Relaxed structures from a DFT study of interstitial H in GeO2 (P3121)

They can include metastable forms, forms that only their symmetry keeps from distorting, and reference structures, such as a clean host or a free molecule. Many lattices were held, and may come from another functional. Learned potentials proposed many of the starting structures, and made any amorphous part.

A supercell with the defect (42 Ge, 1 H and 84 O atoms, net moment 1 μB), relaxed in HSE06:
127
Lattice="-2.4936 4.3191 -11.3491 12.4682 -4.3191 0 -9.9746 -8.6383 0" pbc="T T T"
Ge -3.601 -6.279 -11.34
Ge 1.363 -6.29 -11.347
Ge -6.127 -1.988 -11.338
Ge -1.144 -1.911 -11.309
Ge -3.567 2.199 -11.237
O 0.73 -4.756 -10.852
O -6.782 -0.459 -10.851
O -9.185 -4.728 -10.815
O -4.211 -4.738 -10.819
O 8.244 -0.52 -10.82
O -1.821 -0.407 -10.767
O 3.266 -0.409 -10.834
O -3.721 -7.353 -9.98
O 1.232 -7.363 -9.983
O -6.254 -3.051 -9.962
O -1.25 -3.012 -9.962
O 3.716 -3.027 -9.979
O 1.234 1.294 -10
O -4.031 1.136 -9.833
Ge -5.227 -4.356 -9.456
Ge -10.21 -4.344 -9.455
Ge -0.237 -4.326 -9.461
Ge 4.731 -4.34 -9.464
Ge 2.257 -0.009 -9.474
Ge 7.266 -0.04 -9.473
Ge -2.852 -0.061 -9.39
O -6.246 -5.683 -8.987
O 1.24 -1.324 -8.977
O -1.268 2.972 -8.993
O -1.265 -5.626 -8.945
O 3.697 -5.636 -8.937
O -3.762 -1.454 -8.903
O 6.199 -1.297 -8.919
O -1.727 -8.238 -8.091
O -9.26 -3.915 -8.061
O 0.776 -3.92 -8.1
O 5.742 -3.942 -8.102
O -1.802 0.388 -8.062
O 3.215 0.398 -8.077
O -4.277 -4.005 -8.035
Ge -6.121 -6.705 -7.58
Ge -1.14 -6.692 -7.57
Ge 3.829 -6.688 -7.554
Ge 1.374 -2.369 -7.589
Ge 6.392 -2.411 -7.6
Ge -1.165 1.93 -7.591
Ge -3.639 -2.477 -7.507
O 0.487 1.739 -7.083
O -4.493 -6.945 -7.03
O 0.502 -6.881 -7.033
O -1.995 -2.697 -6.996
O -6.998 -2.614 -7.04
O 3.008 -2.592 -7.044
O 8.022 -2.639 -7.047
O 0.489 -1.679 -6.26
O 0.508 -10.335 -6.216
O -6.988 -5.984 -6.249
O -1.996 -6.034 -6.202
O 2.989 -6.018 -6.182
O -4.492 -1.777 -6.159
O 5.562 -1.784 -6.202
Ge -3.635 -6.264 -5.676
Ge 6.324 -6.294 -5.662
Ge -8.63 -6.211 -5.734
Ge 1.346 -6.229 -5.657
Ge 8.848 -1.951 -5.678
Ge -1.126 -1.946 -5.685
Ge 3.913 -1.937 -5.708
O 3.42 -0.325 -5.256
O -1.741 -9.047 -5.167
O 3.235 -9.004 -5.171
O -4.244 -4.723 -5.155
O 5.728 -4.745 -5.155
O -1.773 -0.412 -5.188
O 0.763 -4.687 -5.106
O -8.704 -7.301 -4.372
O -3.742 -7.313 -4.288
O 1.209 -7.307 -4.291
O -6.294 -3.039 -4.29
O 3.756 -2.971 -4.308
O 8.72 -3.004 -4.293
O -1.229 -2.948 -4.265
Ge 2.365 0.069 -3.936
Ge -2.715 -8.62 -3.787
Ge 2.255 -8.596 -3.788
Ge -5.232 -4.313 -3.776
Ge 4.754 -4.295 -3.783
Ge 9.725 -4.332 -3.795
Ge -0.22 -4.252 -3.729
O 1.432 -1.352 -3.567
O 1.264 -9.929 -3.277
O -6.234 -5.646 -3.279
O 6.237 -1.28 -3.256
O -1.24 -5.554 -3.214
O 3.704 -5.571 -3.242
O 8.714 -5.628 -3.246
O -6.761 -8.221 -2.45
O 10.754 -3.903 -2.451
O -1.704 -8.2 -2.431
O 3.233 -8.186 -2.408
O -4.254 -3.903 -2.4
O 5.763 -3.891 -2.42
O 0.763 -3.768 -2.365
Ge 1.524 -2.238 -2.08
Ge 1.352 -10.997 -1.913
Ge -6.106 -6.702 -1.903
Ge -1.118 -6.663 -1.875
Ge 3.839 -6.644 -1.872
Ge -3.587 -2.38 -1.87
Ge 6.387 -2.359 -1.897
O -4.482 -6.976 -1.361
O 0.522 -6.881 -1.352
O 5.476 -6.908 -1.362
O 3.069 -2.595 -1.387
O 8.027 -2.596 -1.379
O 2.977 -11.34 -1.34
O -1.963 -2.64 -1.346
H 0.561 -0.256 -1.23
O 0.677 -1.183 -0.924
O -4.43 -10.343 -0.516
O 0.528 -10.346 -0.529
O -6.986 -6.051 -0.546
O -1.995 -6.057 -0.499
O 2.986 -5.988 -0.5
O 7.996 -6.044 -0.515
Ge 6.361 -6.276 0
Ge 3.906 -1.941 0
